Relaxed surfaces of Th2Ba2SbAs3 (R-3m)

Miller indices refer to the conventional cell with roughly a = 9.0 Å, c = 22.9 Å. A slab's termination, or an adsorbate's site, needn't be the most stable one. Unless it was free, the lattice is the bulk crystal's, which may come from another functional.

A (01-12) slab (12 As, 8 Ba, 4 Sb and 8 Th atoms), relaxed in r2SCAN+rVV10 with the first 16 atoms held:
32
Lattice="8.9557 0 0 0 9.2287 0 0 0 25.7834" pbc="T T F"
As 4.478 4.754 11.122
Sb 0 4.879 11.197
Th 2.239 2.711 11.291
Th 6.717 2.711 11.291
Ba 2.239 7.325 11.291
Ba 6.717 7.325 11.291
Sb 4.478 0.542 11.384
As 0 0.667 11.459
As 2.246 2.588 14.324
As 6.71 2.588 14.324
Th 0 0.538 14.503
Th 4.478 0.538 14.503
Ba 0 5.152 14.503
Ba 4.478 5.152 14.503
As 2.246 7.716 14.681
As 6.71 7.716 14.681
Ba 4.478 0.295 7.912
As 2.235 6.901 8.015
As 6.72 6.901 8.015
Ba 0 0.318 8.133
Th 0 4.957 8.136
As 2.229 2.885 8.288
As 6.726 2.885 8.288
Th 4.478 4.936 8.284
As 0 0.349 17.447
Th 2.245 7.535 17.532
Th 6.711 7.535 17.532
Ba 2.226 2.946 17.744
Ba 6.73 2.946 17.744
As 4.478 5.594 17.683
Sb 4.478 0.478 17.762
Sb 0 5.458 18.083

A (10-14) slab (18 As, 12 Ba, 6 Sb and 12 Th atoms), relaxed in r2SCAN+rVV10:
48
Lattice="8.9557 0 0 0 12.8597 0 0 0 29.6309" pbc="T T F"
Ba 1.916 2.874 7.95
Th 7.016 10.107 8.173
As 6.803 12.766 8.324
As 2.183 12.852 8.408
Sb 4.489 9.605 9.668
Sb 4.498 3.143 10.113
Th 4.433 12.819 10.133
As 8.864 9.727 10.15
Th 0.057 0.001 10.308
As 0.045 3.088 10.528
Ba 4.492 6.374 10.468
Ba 8.923 6.368 10.501
As 2.301 0.045 12.348
As 6.671 0.145 12.321
Th 6.698 3.06 12.443
Ba 2.296 9.567 12.431
Th 2.29 3.052 12.494
Ba 6.613 9.619 12.527
As 2.237 6.153 12.755
As 6.714 6.168 12.78
As 4.477 3.236 14.544
Sb 0.013 3.141 14.685
Th 4.475 6.237 14.815
Th 8.951 6.237 14.815
Ba 4.492 12.667 14.815
Ba 8.954 12.667 14.815
Sb 0.013 9.333 14.946
As 4.477 9.238 15.087
As 2.237 6.32 16.876
As 6.714 6.306 16.851
Ba 6.613 2.854 17.104
Th 2.29 9.422 17.137
Ba 2.296 2.906 17.199
Th 6.698 9.414 17.188
As 6.671 12.328 17.31
As 2.301 12.429 17.283
Ba 8.923 6.106 19.13
As 0.045 9.386 19.102
Ba 4.492 6.1 19.162
Th 0.057 12.472 19.323
As 8.864 2.747 19.481
Sb 4.498 9.331 19.518
Th 4.433 12.514 19.498
Sb 4.489 2.868 19.963
As 2.183 12.481 21.223
As 6.803 12.567 21.307
Th 7.016 2.367 21.457
Ba 1.916 9.599 21.681

A (0001) slab (12 As, 8 Ba, 4 Sb and 8 Th atoms), relaxed in r2SCAN+rVV10 with the first 12 atoms held:
32
Lattice="8.9557 0 0 -4.4779 7.7559 0 0 0 31.0883" pbc="T T F"
As -2.232 3.882 13.32
As 2.232 3.882 13.32
As 0 7.748 13.32
Sb 0 0 13.466
Ba 2.239 1.293 15.544
Ba 6.717 1.293 15.544
Ba 0 5.171 15.544
Ba 4.478 5.171 15.544
Sb 4.478 2.585 17.622
As 0 2.593 17.768
As -2.232 6.459 17.768
As 2.232 6.459 17.768
Ba 2.407 3.595 8.286
Ba 6.548 3.595 8.286
Sb 0 5.223 9.711
As 4.478 5.082 10.096
As 2.236 1.308 10.274
As 6.72 1.308 10.274
Th 0 2.606 11.735
Th -2.228 6.483 11.67
Th 2.228 6.483 11.67
Th 4.478 2.544 11.825
Th 4.478 7.703 19.322
Th -2.188 3.934 19.359
Th 2.188 3.934 19.359
Th 0 7.689 19.404
As 4.478 5.166 20.796
As 2.267 1.314 20.932
As 6.688 1.314 20.932
Sb 0 5.149 21.37
Ba 4.478 2.731 22.649
Ba 0 2.203 22.809

A (02-21) slab (18 As, 12 Ba, 6 Sb and 12 Th atoms), relaxed in r2SCAN+rVV10 with the first 20 atoms held:
48
Lattice="8.9557 0 0 -4.4779 15.5054 0 0 0 27.2709" pbc="T T F"
Ba 0 2.906 11.724
Ba 4.478 2.906 11.724
Ba -2.239 10.659 11.724
Ba 2.239 10.659 11.724
As 2.232 0.499 12.623
As 6.724 0.499 12.623
As 4.478 8.25 12.635
Sb 0 8.395 12.652
Th 2.239 6.46 13.635
Th 6.717 6.46 13.635
Th 0 14.212 13.635
Th 4.478 14.212 13.635
Sb 4.478 4.524 14.619
As 0 4.669 14.636
As -2.246 12.42 14.647
As 2.246 12.42 14.647
Ba 2.239 2.26 15.547
Ba 6.717 2.26 15.547
Ba 0 10.013 15.547
Ba 4.478 10.013 15.547
Ba 2.014 3.295 7.979
Ba 0.015 10.845 8.113
Sb 4.474 1.2 8.594
As 0.086 1.076 9.019
As -2.165 8.741 8.974
As 2.142 8.696 8.999
Th -0.046 7.034 9.92
Th 2.272 15.057 9.927
Th 4.495 7.227 9.982
Th -2.203 14.952 9.968
As 2.254 5.198 10.739
As 0.04 13.026 10.721
Sb 4.463 12.961 10.736
As 6.68 5.333 10.95
As 2.303 7.597 16.315
As 0.047 15.259 16.354
As 6.657 7.732 16.523
Sb -0.016 0.055 16.734
Th 0.021 5.878 17.219
Th 2.22 13.373 17.339
Th -2.161 13.48 17.299
Th 4.439 5.752 17.408
As 4.554 11.881 18.216
As 2.147 4.24 18.323
As 6.782 4.277 18.296
Sb -0.017 11.683 18.69
Ba -2.526 9.635 19.274
Ba -0.033 2.307 19.407
